Relaxed crystal structures

NaSr5Tl6 (Immm), relaxed in r2SCAN:
{"group": "Immm", "cell": {"a": 5.676, "b": 8.064, "c": 17.001}, "sites": [["Na", "2a", 0, 0, 0], ["Sr", "2d", 0.5, 0, 0.5], ["Sr", "4i", 0, 0, 0.3366], ["Sr", "4j", 0.5, 0, 0.17], ["Tl", "4h", 0, 0.2749, 0.5], ["Tl", "8l", 0, 0.2345, 0.1623]]}

Sc6Pt5Ag (Immm), relaxed in r2SCAN:
{"group": "Immm", "cell": {"a": 4.655, "b": 6.641, "c": 13.976}, "sites": [["Sc", "4g", 0, 0.2413, 0], ["Sc", "8l", 0, 0.2546, 0.3307], ["Pt", "2b", 0, 0.5, 0.5], ["Pt", "4i", 0, 0, 0.1717], ["Pt", "4j", 0.5, 0, 0.3406], ["Ag", "2c", 0.5, 0.5, 0]]}

Y5HfRh6 (Immm), relaxed in r2SCAN:
{"group": "Immm", "cell": {"a": 4.78, "b": 6.805, "c": 14.369}, "sites": [["Y", "2a", 0, 0, 0], ["Y", "4i", 0, 0, 0.3324], ["Y", "4j", 0.5, 0, 0.1661], ["Hf", "2d", 0.5, 0, 0.5], ["Rh", "4h", 0, 0.2315, 0.5], ["Rh", "8l", 0, 0.2603, 0.1587]]}
